Relaxed structures from a DFT study of an O vacancy holding one H in amorphous InGaZnO4

They can include metastable forms and reference structures, such as a clean host or a free molecule. Learned potentials proposed many of the starting structures, and made any amorphous part.

A periodic cell (24 Ga, 1 H, 24 In, 95 O and 24 Zn atoms, charge +1), relaxed in r2SCAN:
168
Lattice="12.855 0 0 0 12.855 0 0 0 12.855" pbc="T T T"
O 5.62 7.446 0.181
O 8.333 7.567 0.37
O 11.127 8.581 0.408
O 0.848 7.67 0.472
In 2.86 7.913 0.485
O 3.104 9.963 0.477
Zn 4.799 10.792 0.879
In 7.951 11.586 0.94
O 0.798 4.024 0.962
O 0.298 10.662 0.985
Ga 6.772 8.651 1.101
Zn 11.254 10.581 1.135
Ga 5.87 0.748 1.193
Zn 8.024 3.314 1.258
Zn 0.672 0.487 1.414
Ga 10.235 0.957 1.365
In 5.243 5.757 1.398
In 11.663 4.1 1.511
Zn 9.923 7.273 1.518
Zn 2.409 3.109 1.571
O 4.372 1.674 1.829
O 9.945 2.776 1.772
O 11.705 12.846 1.814
O 11.267 6.021 2.003
Zn 12.795 7.134 2.014
O 2.22 12.214 1.989
O 6.654 4.419 2.064
O 3.547 6.881 2.101
O 8.022 9.768 2.057
O 6.096 11.976 2.055
O 5.391 9.351 2.237
O 7.042 1.833 2.336
O 9.051 12.777 2.371
O 3.735 4.238 2.645
O 1.523 1.799 2.835
In 1.378 10.486 2.771
O 10.599 10.46 3.039
In 5.449 2.99 3.132
O 6.164 6.747 3.142
In 3.244 0.594 3.278
O 0.323 8.579 3.29
Ga 2.994 5.679 3.425
O 9.733 7.76 3.391
O 1.2 6.097 3.547
Ga 9.116 9.448 3.482
O 8.92 4.721 3.62
Zn 4.703 8.069 3.565
Zn 11.127 12.28 3.632
O 11.89 3.755 3.675
In 6.163 10.752 3.728
Zn 7.993 0.8 3.75
O 2.795 9.325 3.788
Zn 9.971 3.017 3.903
Ga 7.201 5.429 3.884
Zn 11.813 9.479 4.24
O 0.016 11.273 4.318
O 11.168 1.214 4.396
Ga 1.731 7.898 4.383
O 4.262 11.96 4.406
In 0.239 2.008 4.472
O 4.284 1.966 4.645
Ga 0.097 4.996 4.572
In 9.967 6.16 4.685
O 3.42 6.875 4.807
O 6.313 4.038 4.896
O 7.995 9.845 4.869
O 6.911 12.512 4.964
O 5.376 9.317 5.068
O 8.787 2.005 5.197
O 1.184 3.715 5.329
Zn 3.657 10.294 5.28
O 11.908 6.201 5.423
O 7.899 6.538 5.46
In 5.128 0.408 5.849
Zn 4.616 3.546 5.885
O 10.935 9.067 5.857
O 0.907 0.726 5.974
Ga 0.599 11.802 5.997
O 1.227 8.103 6.128
In 6.98 8.404 6.14
Zn 8.039 11.42 6.104
O 9.845 12.032 6.082
Zn 10.427 1.067 6.221
In 7.535 3.024 6.446
O 2.18 10.979 6.357
O 9.782 4.911 6.54
Zn 12.242 7.805 6.614
O 3.514 4.755 6.754
Ga 10.697 10.599 6.849
O 5.649 2.211 6.991
In 3.844 6.844 6.973
Ga 1.911 3.886 7.054
Ga 8.287 5.761 7.203
Ga 1.964 9.397 7.221
O 5.871 7.022 7.267
O 3.811 9.092 7.312
O 12.361 11.144 7.384
O 11.609 1.872 7.531
Zn 11.46 5.247 7.515
O 7.106 10.289 7.506
H 8.401 1.079 7.607
O 4.569 12.61 7.721
O 0.572 4.874 7.784
Zn 0.71 1.221 7.908
O 2.397 2.321 7.895
O 7.475 4.31 8.083
O 8.374 7.351 8.1
O 11.641 7.083 8.242
In 5.07 10.63 8.242
O 9.822 10.074 8.368
In 4.325 1.873 8.639
O 2.734 6.93 8.738
O 1.132 9.22 8.783
Zn 6.647 7.239 9.05
Ga 11.304 2.704 9.125
In 10.072 8.052 9.136
Ga 8.461 1.107 9.188
Ga 8.201 10.649 9.154
O 0.984 12.611 9.254
O 11.194 4.521 9.366
In 1.078 5.957 9.464
In 12.622 10.572 9.548
Zn 2.751 12.107 9.662
O 3.727 10.533 9.842
O 6.84 1.685 9.882
O 9.679 2.258 9.881
O 4.717 3.511 9.941
O 6.445 11.223 9.86
O 8.901 12.297 9.94
In 2.881 8.668 9.963
O 12.78 2.153 10.104
O 5.328 8.197 10.111
In 6.79 3.833 10.175
O 4.023 0.681 10.344
O 8.24 9.18 10.345
O 6.654 5.921 10.573
O 11.314 9.112 10.588
O 1.883 4.451 10.72
O 11.786 12.041 10.836
Ga 0.267 0.474 10.938
Ga 11.139 5.519 10.908
O 9.733 6.706 10.943
In 6.027 0.04 11.023
O 12.651 6.586 10.992
Zn 6.295 9.56 11.001
Ga 3.552 3.96 11.308
O 1.032 9.579 11.284
Ga 5.053 6.744 11.379
O 3.227 7.265 11.445
Ga 10.084 12.367 11.393
Zn 9.7 2.864 11.749
O 1.922 12.37 11.721
In 0.547 3.309 11.855
Zn 8.145 6.024 11.92
Ga 12.592 8.278 11.928
In 9.548 8.932 11.947
Ga 3.249 0.774 12.103
O 8.091 3.978 12.099
O 11.261 4.1 12.158
O 4.612 5.077 12.308
O 9.991 1.039 12.398
O 2.915 2.549 12.427
O 0.285 1.358 12.587
Ga 1.62 10.752 12.586
O 7.191 0.455 12.708
O 9.691 11.022 12.654
O 4.655 12.651 12.747
O 6.56 10.169 12.752

A periodic cell (24 Ga, 1 H, 24 In, 95 O and 24 Zn atoms, charge +1), relaxed in HSE06:
168
Lattice="12.855 0 0 0 12.855 0 0 0 12.855" pbc="T T T"
O 5.649 7.428 0.192
O 8.341 7.554 0.328
In 2.819 7.907 0.444
O 11.118 8.577 0.385
O 0.825 7.655 0.452
O 3.065 9.948 0.52
Zn 4.791 10.774 0.872
In 7.958 11.581 0.929
O 0.766 3.996 0.959
O 0.273 10.73 1.035
Ga 6.789 8.668 1.06
Zn 11.236 10.512 1.132
Ga 5.878 0.73 1.207
Zn 8.003 3.32 1.24
Zn 0.678 0.492 1.424
Ga 10.219 0.979 1.367
In 5.242 5.768 1.415
In 11.64 4.106 1.501
Zn 9.905 7.274 1.511
Zn 2.387 3.122 1.588
O 4.389 1.659 1.846
O 9.922 2.799 1.76
O 11.715 0.108 1.867
O 11.262 6.026 1.961
Zn 12.793 7.133 2.015
O 8.099 9.735 1.957
O 2.22 12.223 2.027
O 6.643 4.425 2.065
O 3.533 6.897 2.064
O 6.123 11.959 2.062
O 7.032 1.839 2.333
O 5.446 9.356 2.252
O 9.04 12.787 2.353
O 3.727 4.251 2.654
In 1.367 10.502 2.786
O 1.533 1.811 2.872
O 10.587 10.478 3.035
In 5.445 2.999 3.119
O 6.096 6.7 3.196
In 3.246 0.616 3.28
O 0.319 8.582 3.289
Ga 2.995 5.711 3.402
O 9.723 7.771 3.387
O 1.201 6.095 3.547
Ga 9.1 9.458 3.452
O 11.882 3.753 3.648
O 8.911 4.75 3.648
Zn 4.692 8.091 3.553
Zn 11.15 12.3 3.625
Zn 7.989 0.807 3.744
In 6.129 10.778 3.749
O 2.775 9.334 3.779
Zn 9.964 3.042 3.915
Ga 7.188 5.425 3.914
Zn 11.8 9.492 4.224
O 0.017 11.268 4.337
O 11.162 1.226 4.434
Ga 1.714 7.909 4.387
O 4.266 11.99 4.403
In 0.225 1.998 4.484
Ga 0.075 4.994 4.545
O 4.301 1.967 4.637
In 9.952 6.191 4.698
O 3.398 6.901 4.791
O 7.942 9.852 4.811
O 6.312 4.02 4.899
O 6.907 12.522 4.973
O 5.333 9.345 5.09
O 8.769 2.019 5.205
Zn 3.623 10.333 5.241
O 1.104 3.709 5.364
O 11.906 6.225 5.37
O 7.889 6.56 5.473
In 5.137 0.43 5.842
O 10.925 9.085 5.839
Zn 4.608 3.537 5.876
O 0.895 0.703 5.979
Ga 0.6 11.783 6.018
O 1.226 8.125 6.135
In 6.944 8.416 6.129
Zn 8.048 11.408 6.084
O 9.851 12.02 6.121
Zn 10.417 1.063 6.242
O 2.187 10.964 6.365
In 7.506 3.009 6.45
O 9.809 4.959 6.535
Zn 12.225 7.808 6.58
O 3.478 4.758 6.682
In 3.838 6.823 6.931
Ga 10.714 10.589 6.87
O 5.627 2.218 7.01
Ga 1.887 3.903 7.053
Ga 8.305 5.761 7.2
O 5.844 7.032 7.238
Ga 1.968 9.396 7.241
O 3.809 9.075 7.433
O 12.393 11.077 7.411
O 11.619 1.855 7.547
Zn 11.477 5.275 7.542
O 7.092 10.285 7.49
H 8.39 1.08 7.611
O 4.572 12.628 7.694
O 0.593 4.906 7.831
Zn 0.723 1.207 7.911
O 2.393 2.342 7.89
O 7.484 4.304 8.064
O 8.348 7.33 8.121
O 11.596 7.121 8.206
In 5.088 10.683 8.226
O 9.788 10.048 8.342
In 4.292 1.864 8.646
O 2.797 6.849 8.723
O 1.245 9.233 8.855
Zn 6.615 7.185 9.027
Ga 11.313 2.695 9.127
In 10.044 8.049 9.124
Ga 8.211 10.657 9.149
Ga 8.474 1.099 9.198
O 1.021 12.606 9.267
O 11.179 4.507 9.354
In 1.16 5.934 9.517
In 12.662 10.528 9.598
Zn 2.76 12.055 9.745
In 3.092 8.618 9.83
O 6.473 11.263 9.838
O 6.864 1.681 9.903
O 9.691 2.248 9.877
O 3.821 10.532 9.881
O 8.933 12.294 9.928
O 4.72 3.481 9.962
O 12.776 2.152 10.118
O 5.354 8.17 10.125
In 6.789 3.811 10.165
O 4.036 0.678 10.356
O 8.236 9.202 10.351
O 6.635 5.884 10.565
O 11.284 9.093 10.563
O 1.901 4.427 10.771
O 11.797 12.044 10.81
Ga 0.282 0.464 10.921
Ga 11.154 5.515 10.882
O 9.745 6.691 10.919
In 6.028 0.049 11.031
O 12.662 6.584 10.954
Zn 6.299 9.591 10.967
Ga 3.573 3.932 11.343
O 0.924 9.633 11.335
Ga 5.068 6.725 11.406
O 3.249 7.293 11.419
Ga 10.105 12.364 11.39
Zn 9.708 2.86 11.737
O 1.953 12.34 11.734
In 0.536 3.291 11.862
Zn 8.156 6.01 11.882
Ga 12.573 8.268 11.906
In 9.543 8.931 11.932
Ga 3.255 0.764 12.121
O 8.087 3.964 12.078
O 11.271 4.102 12.142
O 4.6 5.084 12.332
O 10.005 1.034 12.398
O 2.952 2.535 12.463
O 0.356 1.335 12.565
Ga 1.589 10.749 12.62
O 9.696 11.02 12.64
O 7.187 0.436 12.712
O 6.531 10.175 12.735
O 4.665 12.646 12.757

A periodic cell (24 Ga, 24 In, 96 O and 24 Zn atoms), relaxed in r2SCAN:
168
Lattice="12.855 0 0 0 12.855 0 0 0 12.855" pbc="T T T"
O 5.42 7.543 0.143
O 11.236 8.613 0.331
O 8.241 7.46 0.395
O 0.838 7.75 0.364
In 2.85 7.939 0.42
O 3.012 10.001 0.509
Zn 4.756 10.847 0.869
In 7.947 11.54 0.934
O 0.861 4.022 0.968
O 0.224 10.954 0.995
Zn 11.232 10.45 1.102
Ga 5.923 0.807 1.158
Ga 6.644 8.566 1.239
In 5.107 5.776 1.296
Ga 10.292 0.974 1.435
Zn 0.702 0.458 1.458
In 11.731 4.118 1.492
Zn 2.453 3.074 1.565
O 11.17 6.03 1.723
Zn 12.384 7.461 1.712
O 4.384 1.705 1.799
O 10.012 2.812 1.847
Zn 9.396 6.726 1.8
Zn 8.208 3.523 1.978
O 6.551 4.521 1.992
O 3.457 6.91 2.093
O 7.955 9.717 2.104
O 6.159 12.056 2.07
O 2.28 12.217 2.058
O 11.808 0.423 2.254
O 7.024 1.914 2.295
O 5.268 9.495 2.254
O 9.078 12.76 2.357
O 3.721 4.288 2.578
O 6.241 7.07 2.803
In 1.356 10.511 2.751
O 1.609 1.819 2.879
O 10.603 10.475 2.996
In 5.434 3.065 3.121
O 8.791 5.214 3.144
O 0.292 8.577 3.153
In 3.318 0.622 3.303
Ga 2.976 5.679 3.438
O 9.897 7.779 3.417
Zn 4.609 8.16 3.522
Ga 9.137 9.423 3.457
O 11.922 3.733 3.647
Zn 7.956 0.83 3.662
Ga 7.047 5.682 3.741
O 1.204 6.062 3.711
In 6.202 10.791 3.723
O 2.733 9.331 3.813
Zn 11.053 12.277 3.809
Zn 10.237 2.789 3.998
Zn 11.793 9.426 4.194
Ga 1.666 7.87 4.296
O 0.007 11.206 4.353
O 4.334 11.991 4.435
In 0.28 1.891 4.473
O 4.359 1.999 4.637
Ga 0.098 4.918 4.649
O 8.505 2.433 4.653
O 6.168 4.351 4.73
In 9.859 6.152 4.74
O 11.172 1.217 4.756
O 3.516 6.9 4.762
O 8.045 9.87 4.865
O 7.001 12.52 4.935
O 5.378 9.356 5.075
Zn 3.663 10.342 5.242
O 7.806 6.672 5.315
O 1.152 3.608 5.376
O 11.785 5.993 5.537
In 5.263 0.478 5.819
O 10.992 8.94 5.835
Zn 4.792 3.623 5.918
O 10.016 11.88 5.892
O 1.041 0.631 5.956
Ga 0.636 11.73 6.012
O 1.203 8.044 6.059
Zn 8.146 11.485 6.09
In 6.994 8.519 6.168
O 2.214 10.901 6.395
In 7.869 2.944 6.537
O 9.456 4.849 6.458
Zn 10.534 0.861 6.576
Zn 12.267 7.672 6.62
O 3.511 4.735 6.686
Ga 10.741 10.465 6.809
O 5.801 2.26 6.927
In 3.918 6.786 6.915
Ga 1.934 3.845 7.064
Ga 7.91 5.834 7.086
O 5.977 6.931 7.233
Ga 1.988 9.283 7.181
O 8.734 1.204 7.378
O 3.847 9.008 7.379
O 12.369 11.089 7.388
Zn 11.307 5.172 7.504
O 7.117 10.344 7.487
O 11.826 1.831 7.628
O 4.661 12.649 7.674
O 0.562 4.823 7.781
Zn 0.855 1.18 7.893
O 2.499 2.301 7.901
O 7.352 4.338 8.048
O 8.352 7.399 7.997
O 11.545 6.994 8.204
In 5.086 10.671 8.227
O 9.78 10.045 8.303
In 4.463 1.851 8.585
O 2.79 6.849 8.67
O 1.141 9.12 8.749
Zn 6.702 7.35 9.076
In 10.041 8.036 9.111
Ga 8.558 1.082 9.187
Ga 11.422 2.638 9.204
Ga 8.209 10.627 9.176
O 11.106 4.448 9.33
O 0.992 12.571 9.254
In 1.117 5.924 9.429
In 12.667 10.571 9.524
Zn 2.763 12.133 9.687
O 6.889 1.647 9.77
In 2.986 8.645 9.812
O 3.727 10.558 9.798
O 4.756 3.494 9.897
O 6.455 11.191 9.872
O 9.876 2.03 9.992
O 8.913 12.248 9.956
In 6.817 3.872 10.081
O 5.311 8.276 10.059
O 0.066 2.151 10.162
O 4.08 0.682 10.321
O 8.247 9.134 10.36
O 6.594 6.008 10.532
O 11.302 9.102 10.509
O 1.897 4.448 10.709
O 11.795 12.041 10.833
Ga 11.131 5.471 10.88
O 12.642 6.56 10.905
O 9.751 6.713 10.931
In 6.085 0.054 10.986
Ga 0.285 0.458 10.976
Zn 6.295 9.567 11.059
Ga 3.567 3.937 11.235
O 0.98 9.687 11.23
Ga 5.01 6.779 11.315
O 3.179 7.293 11.357
Ga 10.098 12.349 11.419
O 8.167 4.033 11.71
O 1.955 12.396 11.714
Zn 9.672 2.818 11.786
Zn 8.127 5.988 11.841
Ga 12.608 8.292 11.77
In 0.602 3.282 11.891
In 9.538 8.788 12.007
Ga 3.3 0.78 12.081
O 11.303 4.055 12.124
O 4.577 5.102 12.225
O 2.929 2.546 12.381
O 10.051 0.995 12.483
O 0.277 1.32 12.645
Ga 1.554 10.787 12.576
O 7.232 0.423 12.673
O 9.684 10.959 12.652
O 4.693 12.658 12.74
O 6.536 10.122 12.815

A periodic cell (24 Ga, 1 H, 24 In, 95 O and 24 Zn atoms, net moment 1 μB), relaxed in r2SCAN:
168
Lattice="12.855 0 0 0 12.855 0 0 0 12.855" pbc="T T T"
O 5.429 7.547 0.189
O 0.831 7.645 0.303
O 11.287 8.606 0.274
O 8.244 7.486 0.427
In 2.825 7.86 0.432
O 2.885 9.944 0.619
Zn 4.688 10.729 0.793
O 0.883 4.061 0.907
In 8.005 11.513 0.929
O 0.217 11.055 1.017
Zn 8.013 3.395 1.126
Zn 11.282 10.372 1.134
Ga 5.91 0.755 1.194
Ga 6.674 8.579 1.264
In 11.73 4.212 1.359
In 5.168 5.788 1.361
Zn 0.746 0.462 1.507
Ga 10.392 1.125 1.539
O 11.118 6.103 1.544
Zn 2.437 3.118 1.607
O 9.935 2.944 1.694
Zn 12.389 7.476 1.68
Zn 9.389 6.759 1.839
O 4.466 1.686 1.882
O 6.685 4.561 2.012
O 3.495 6.912 2.131
O 2.339 12.263 2.104
O 7.134 1.979 2.237
O 5.27 9.55 2.241
O 7.92 9.745 2.212
O 6.469 12.191 2.263
O 9.274 12.747 2.362
O 11.903 0.672 2.536
O 3.794 4.288 2.615
In 1.457 10.503 2.704
O 6.314 7.055 2.845
O 1.611 1.878 2.898
O 10.622 10.414 2.99
In 5.534 3.067 3.141
O 0.346 8.566 3.09
Zn 7.829 0.612 3.409
In 3.298 0.688 3.398
O 8.972 5.097 3.443
O 9.807 7.784 3.434
O 11.927 3.893 3.459
Ga 3.032 5.671 3.489
Zn 4.635 8.177 3.518
Ga 9.131 9.461 3.552
O 1.261 6.072 3.725
Zn 9.945 3.395 3.754
Ga 7.165 5.638 3.767
O 2.774 9.341 3.84
In 6.238 10.788 3.766
Zn 10.927 12.235 3.766
In 12.795 1.958 4.245
Zn 11.879 9.426 4.175
Ga 1.696 7.88 4.29
O 0.043 11.171 4.254
O 4.401 12.017 4.472
Ga 0.074 4.957 4.591
O 10.613 1.837 4.656
O 4.426 2.017 4.671
O 6.292 4.282 4.782
O 3.546 6.924 4.779
In 9.868 6.359 4.94
O 5.402 9.338 5.04
O 8.099 10.016 4.986
O 7.082 12.675 4.974
Zn 3.696 10.363 5.274
O 0.959 3.552 5.351
O 7.773 6.727 5.351
O 11.827 6.039 5.555
O 10.236 12.041 5.701
O 0.653 0.684 5.803
O 10.958 8.968 5.769
In 5.312 0.494 5.897
Zn 4.789 3.611 5.941
Ga 0.592 11.74 5.915
O 1.167 8.134 6.025
Zn 8.264 11.699 6.149
In 6.966 8.529 6.214
Zn 10.523 1.084 6.414
O 2.204 10.999 6.367
In 7.832 3.041 6.549
O 9.434 4.941 6.521
O 3.415 4.716 6.558
Zn 12.273 7.736 6.661
Ga 10.739 10.536 6.726
In 3.901 6.766 6.907
O 5.757 2.282 7.034
Ga 1.851 3.793 6.968
Ga 7.839 5.851 7.146
H 9.063 1.8 7.23
Ga 1.967 9.367 7.152
O 5.949 6.844 7.265
O 3.801 9.011 7.321
O 12.405 11.022 7.33
Zn 11.317 5.198 7.514
O 6.935 10.042 7.634
O 11.777 1.78 7.652
O 4.574 12.643 7.709
Zn 0.791 1.129 7.798
O 2.434 2.248 7.822
O 0.558 4.801 7.806
O 8.194 12.437 7.921
O 8.301 7.402 8.037
O 7.355 4.354 8.149
O 11.423 7.04 8.159
O 9.779 10.118 8.218
In 5.061 10.659 8.272
In 4.376 1.831 8.629
O 2.855 6.798 8.699
O 1.15 9.102 8.725
Ga 8.186 10.825 9.049
Zn 6.667 7.35 9.099
In 9.964 8.134 9.074
Ga 8.533 0.837 9.222
Ga 11.369 2.612 9.197
O 0.995 12.573 9.235
O 11.048 4.418 9.298
In 1.23 5.817 9.458
In 12.662 10.546 9.484
Zn 2.772 12.129 9.679
O 6.948 1.65 9.816
In 2.977 8.603 9.812
O 3.679 10.518 9.812
O 9.781 1.994 9.907
O 6.408 11.2 9.911
O 4.761 3.44 9.969
In 6.83 3.81 10.13
O 5.338 8.244 10.145
O 12.845 2.118 10.192
O 8.324 9.212 10.331
O 4.104 0.649 10.4
O 8.822 12.205 10.373
O 11.319 9.08 10.467
O 6.638 5.941 10.603
O 1.961 4.345 10.734
Ga 11.141 5.478 10.809
O 12.673 6.522 10.823
O 11.839 11.984 10.869
In 6.145 0.048 11.015
Ga 0.3 0.426 10.972
O 9.747 6.687 10.953
Zn 6.429 9.57 11.033
O 0.986 9.643 11.215
Ga 3.618 3.877 11.34
Ga 5.039 6.759 11.367
O 3.192 7.247 11.369
Ga 10.183 12.295 11.567
Zn 9.762 2.736 11.74
Ga 12.619 8.237 11.709
O 1.972 12.35 11.714
In 0.618 3.224 11.885
Zn 8.157 5.98 11.881
O 8.151 3.922 12.013
O 11.32 4.035 12.039
In 9.568 8.785 11.979
Ga 3.32 0.706 12.153
O 4.605 5.081 12.303
O 2.98 2.481 12.475
O 10.201 0.987 12.574
Ga 1.496 10.758 12.559
O 7.227 0.451 12.735
O 0.308 1.271 12.669
O 6.566 10.126 12.836
O 9.753 10.9 12.772
O 4.7 12.556 12.848

A periodic cell (24 Ga, 1 H, 24 In, 95 O and 24 Zn atoms, net moment 1 μB), relaxed in HSE06:
168
Lattice="12.855 0 0 0 12.855 0 0 0 12.855" pbc="T T T"
O 5.578 7.501 0.182
O 8.308 7.579 0.271
O 11.119 8.51 0.311
O 0.803 7.655 0.385
In 2.796 7.888 0.385
O 2.924 9.943 0.571
Zn 4.708 10.72 0.759
O 0.815 4.052 0.938
In 8.03 11.566 0.893
Ga 6.763 8.697 1.054
O 0.194 10.999 1.066
Ga 5.904 0.735 1.202
Zn 8.006 3.393 1.156
Zn 11.262 10.303 1.157
In 11.658 4.17 1.407
In 5.239 5.809 1.399
Zn 0.714 0.475 1.516
Ga 10.379 1.115 1.545
Zn 9.837 7.266 1.479
Zn 2.395 3.131 1.621
O 9.911 2.921 1.718
O 4.451 1.657 1.887
O 11.241 6.069 1.88
O 6.672 4.502 2.027
O 3.516 6.941 2.047
Zn 12.796 7.121 1.962
O 8.054 9.731 1.987
O 2.29 12.249 2.109
O 7.096 1.938 2.249
O 5.386 9.508 2.19
O 6.468 12.146 2.248
O 9.242 12.762 2.366
O 11.886 0.669 2.523
O 3.764 4.288 2.608
In 1.396 10.528 2.77
O 1.593 1.871 2.916
O 10.587 10.434 3.003
In 5.498 3.049 3.122
O 6.157 6.845 3.087
O 0.358 8.589 3.193
O 9.68 7.778 3.349
Zn 7.78 0.575 3.432
In 3.272 0.678 3.368
Ga 2.999 5.721 3.374
O 11.913 3.799 3.499
O 1.207 6.089 3.528
Zn 4.666 8.16 3.483
Ga 9.075 9.468 3.479
O 8.904 4.842 3.663
O 2.781 9.365 3.796
In 6.162 10.791 3.774
Zn 10.863 12.281 3.807
Zn 9.936 3.246 3.855
Ga 7.166 5.528 3.898
Zn 11.826 9.457 4.174
In 12.805 1.938 4.286
O 0 11.202 4.291
Ga 1.72 7.92 4.351
O 4.364 12.017 4.444
Ga 0.078 4.962 4.507
O 10.648 1.676 4.684
O 4.373 1.996 4.656
In 9.945 6.291 4.746
O 3.402 6.921 4.745
O 6.256 4.145 4.834
O 7.972 9.976 4.847
O 5.335 9.323 5.028
O 7.015 12.661 5.008
O 11.927 6.22 5.316
Zn 3.653 10.365 5.252
O 0.94 3.6 5.36
O 7.864 6.636 5.446
O 10.15 11.989 5.734
O 0.681 0.692 5.83
O 10.931 8.997 5.769
In 5.236 0.493 5.885
Zn 4.674 3.595 5.908
Ga 0.568 11.756 5.943
O 1.21 8.151 6.094
In 6.914 8.457 6.169
Zn 8.149 11.591 6.179
O 2.182 11.008 6.344
Zn 10.444 1.028 6.483
In 7.609 2.934 6.518
O 9.792 5.032 6.52
O 3.374 4.745 6.572
Zn 12.242 7.749 6.582
Ga 10.745 10.543 6.746
In 3.808 6.796 6.869
Ga 1.819 3.833 6.977
O 5.62 2.278 7.069
Ga 8.239 5.77 7.164
O 5.805 6.967 7.196
Ga 1.942 9.429 7.209
H 9.004 1.867 7.251
O 3.775 9.064 7.393
O 12.413 11.012 7.366
O 6.971 10.128 7.469
Zn 11.448 5.243 7.566
O 11.749 1.734 7.686
O 4.532 12.646 7.689
Zn 0.779 1.127 7.827
O 2.389 2.294 7.841
O 0.574 4.858 7.846
O 8.284 12.468 7.92
O 7.45 4.359 8.087
O 8.29 7.338 8.089
O 11.514 7.105 8.176
O 9.792 10.094 8.222
In 5.1 10.698 8.214
In 4.284 1.834 8.658
O 2.828 6.797 8.691
O 1.255 9.217 8.841
Zn 6.562 7.149 8.984
In 9.972 8.113 9.047
Ga 8.236 10.867 9.03
Ga 8.555 0.861 9.231
Ga 11.37 2.615 9.207
O 11.106 4.42 9.337
O 1.047 12.589 9.264
In 1.235 5.853 9.519
In 12.659 10.53 9.556
In 3.147 8.59 9.733
Zn 2.791 12.052 9.742
O 6.966 1.658 9.819
O 6.448 11.254 9.823
O 9.785 2.023 9.926
O 3.813 10.514 9.853
O 4.759 3.426 9.996
In 6.84 3.786 10.094
O 5.379 8.177 10.122
O 12.845 2.143 10.216
O 8.307 9.278 10.254
O 4.111 0.646 10.411
O 8.845 12.233 10.381
O 11.282 9.078 10.491
O 6.617 5.872 10.566
O 1.958 4.378 10.789
Ga 11.145 5.489 10.822
O 11.848 12.033 10.837
O 12.674 6.537 10.886
O 9.755 6.686 10.884
Zn 6.415 9.594 10.906
In 6.146 0.05 10.999
Ga 0.334 0.444 10.962
O 0.846 9.662 11.338
Ga 3.627 3.893 11.373
Ga 5.072 6.738 11.391
O 3.239 7.294 11.361
Ga 10.212 12.353 11.557
O 1.987 12.337 11.741
Zn 9.747 2.77 11.751
Zn 8.17 6.005 11.817
Ga 12.552 8.221 11.811
In 0.596 3.245 11.907
In 9.544 8.935 11.863
O 8.141 3.939 12.008
O 11.298 4.081 12.095
Ga 3.321 0.718 12.162
O 4.591 5.11 12.342
O 2.988 2.491 12.488
O 10.209 1.02 12.582
Ga 1.486 10.769 12.616
O 7.211 0.448 12.723
O 0.351 1.278 12.656
O 6.548 10.205 12.711
O 9.792 10.955 12.749
O 4.702 12.573 12.846
